Relaxed structures: Fm-3m LiCl(100) on P21 HfZrO4(001) [ferroelectric hafnia (100)]

2 cells of LiCl(100) on 1 of HfZrO4(001), with [010] along [100]; the film is strained by −0.4% and −0.9% in the plane and +0.7% along its normal. The learned potential PET-MAD placed the film on the substrate, for up to three pairs of terminations. DFT then relaxed up to 6 Å on each side of the interface, with the rest of the substrate held and the rest of the film rigid, and the same atoms of each slab alone.

The interface (16 Cl, 8 Hf, 16 Li, 32 O and 8 Zr atoms), relaxed in r2SCAN+rVV10:
80
Lattice="5.0394 0 0 0 5.0603 0 0 0 53.76" pbc="T T F"
O 5.006 1.251 6.781
O 2.551 3.938 6.955
Zr 3.819 2.526 7.739
Zr 1.22 0.051 7.889
O 2.286 1.614 8.592
O 4.958 3.786 8.862
O 4.916 1.265 9.385
O 2.312 4.186 9.71
Hf 1.201 2.529 10.316
Hf 3.86 0.02 10.634
O 2.828 1.747 11.21
O 0.189 3.791 11.619
O 0.182 1.266 11.936
O 2.894 4.362 12.422
Zr 3.859 2.51 12.953
Zr 1.175 5.04 13.283
O 2.14 1.832 13.814
O 4.842 3.784 14.356
O 4.833 1.252 14.526
O 2.173 4.335 15.052
Hf 1.164 2.516 15.574
Hf 3.871 5.046 15.909
O 2.862 1.805 16.431
O 0.202 3.782 16.957
O 0.193 1.254 17.126
O 2.895 4.362 17.669
Zr 3.86 2.51 18.2
Zr 1.176 5.04 18.53
O 2.141 1.832 19.06
O 4.843 3.784 19.603
O 4.834 1.252 19.773
O 2.174 4.335 20.299
Hf 1.165 2.516 20.82
Hf 3.872 5.046 21.156
O 2.863 1.805 21.678
O 0.197 3.79 22.157
O 0.171 1.253 22.462
O 2.872 4.309 22.897
Zr 3.846 2.534 23.485
Zr 1.205 5.035 23.778
O 2.224 1.708 24.367
O 4.961 3.75 24.727
O 4.904 1.206 25.281
O 2.351 4.125 25.519
Hf 1.223 2.557 26.152
Hf 3.826 5.027 26.461
O 2.529 1.395 27.108
O 0.016 3.704 27.278
Cl 5.013 1.208 28.989
Li 2.489 1.387 29.024
Li 0.059 3.74 29.147
Cl 2.563 3.893 29.06
Cl 2.519 1.312 31.604
Li 5.034 1.268 31.622
Cl 0.019 3.806 31.627
Li 2.543 3.85 31.609
Cl 0.009 1.294 34.166
Li 2.528 1.294 34.166
Li 0.009 3.824 34.166
Cl 2.528 3.824 34.166
Li 0.009 1.294 36.724
Cl 2.528 1.294 36.724
Cl 0.009 3.824 36.724
Li 2.528 3.824 36.724
Cl 0.009 1.294 39.281
Li 2.528 1.294 39.281
Li 0.009 3.824 39.281
Cl 2.528 3.824 39.281
Li 0.009 1.294 41.839
Cl 2.528 1.294 41.839
Cl 0.009 3.824 41.839
Li 2.528 3.824 41.839
Cl 0.009 1.292 44.369
Li 2.537 1.299 44.435
Li 0.017 3.83 44.435
Cl 2.528 3.822 44.369
Li 0.011 1.297 46.807
Li 2.531 3.828 46.807
Cl 2.531 1.293 46.984
Cl 0.011 3.823 46.984

The strained slab of Fm-3m LiCl(100) alone (16 Cl and 16 Li atoms), relaxed in r2SCAN+rVV10:
32
Lattice="5.0394 0 0 0 5.0603 0 0 0 32" pbc="T T F"
Cl 0.006 1.295 7.016
Cl 2.528 3.821 7.02
Li 2.528 1.295 7.206
Li 0.012 3.822 7.197
Li 0.004 1.299 9.556
Cl 2.526 1.297 9.633
Cl 0.006 3.825 9.634
Li 2.524 3.827 9.557
Cl 0.006 1.297 12.166
Li 2.525 1.297 12.166
Li 0.006 3.827 12.166
Cl 2.525 3.827 12.166
Li 0.006 1.297 14.724
Cl 2.525 1.297 14.724
Cl 0.006 3.827 14.724
Li 2.525 3.827 14.724
Cl 0.006 1.297 17.282
Li 2.525 1.297 17.282
Li 0.006 3.827 17.282
Cl 2.525 3.827 17.282
Li 0.006 1.297 19.84
Cl 2.525 1.297 19.84
Cl 0.006 3.827 19.84
Li 2.525 3.827 19.84
Cl 0.005 1.295 22.369
Li 2.534 1.302 22.436
Li 0.014 3.832 22.436
Cl 2.525 3.825 22.369
Li 0.008 1.3 24.807
Li 2.528 3.83 24.807
Cl 2.528 1.296 24.984
Cl 0.008 3.826 24.984

The interface (16 Cl, 8 Hf, 16 Li, 32 O and 8 Zr atoms), relaxed in r2SCAN+rVV10:
80
Lattice="5.0394 0 0 0 5.0603 0 0 0 53.76" pbc="T T F"
O 0.007 1.216 6.782
O 2.485 3.902 6.972
Hf 1.207 2.496 7.711
Hf 3.809 0.032 7.894
O 2.71 1.572 8.578
O 0.101 3.769 8.819
O 0.096 1.246 9.365
O 2.776 4.206 9.707
Zr 3.832 2.51 10.322
Zr 1.189 0.005 10.613
O 2.172 1.769 11.203
O 4.861 3.786 11.636
O 4.843 1.26 11.941
O 2.172 4.335 12.419
Hf 1.163 2.516 12.941
Hf 3.87 5.046 13.277
O 2.861 1.805 13.799
O 0.201 3.782 14.324
O 0.192 1.254 14.494
O 2.894 4.362 15.037
Zr 3.859 2.51 15.567
Zr 1.175 5.04 15.897
O 2.14 1.832 16.428
O 4.842 3.784 16.971
O 4.833 1.252 17.14
O 2.173 4.335 17.666
Hf 1.164 2.516 18.188
Hf 3.871 5.046 18.523
O 2.862 1.805 19.045
O 0.202 3.782 19.571
O 0.193 1.254 19.741
O 2.895 4.362 20.284
Zr 3.86 2.51 20.814
Zr 1.176 5.04 21.144
O 2.141 1.832 21.675
O 4.849 3.792 22.162
O 4.853 1.253 22.476
O 2.198 4.288 22.89
Hf 1.18 2.543 23.461
Hf 3.839 5.044 23.785
O 2.76 1.684 24.364
O 0.111 3.767 24.714
O 0.097 1.219 25.237
O 2.736 4.157 25.499
Zr 3.808 2.56 26.167
Zr 1.208 5.032 26.412
O 2.445 1.444 27.109
O 5.002 3.757 27.278
Cl 4.982 1.285 28.995
Li 2.461 1.446 29.03
Cl 2.428 3.951 29.058
Li 4.926 3.823 29.151
Li 4.965 1.34 31.615
Cl 2.444 1.377 31.606
Li 2.428 3.916 31.61
Cl 4.953 3.876 31.629
Li 2.437 1.362 34.166
Cl 4.957 1.362 34.166
Cl 2.437 3.892 34.166
Li 4.957 3.892 34.166
Cl 2.437 1.362 36.724
Li 4.957 1.362 36.724
Li 2.437 3.892 36.724
Cl 4.957 3.892 36.724
Li 2.437 1.362 39.282
Cl 4.957 1.362 39.282
Cl 2.437 3.892 39.282
Li 4.957 3.892 39.282
Cl 2.437 1.362 41.84
Li 4.957 1.362 41.84
Li 2.437 3.892 41.84
Cl 4.957 3.892 41.84
Li 2.446 1.368 44.436
Cl 4.957 1.361 44.37
Cl 2.437 3.891 44.37
Li 4.965 3.898 44.436
Li 4.96 1.366 46.807
Li 2.44 3.896 46.807
Cl 2.44 1.361 46.984
Cl 4.96 3.892 46.984
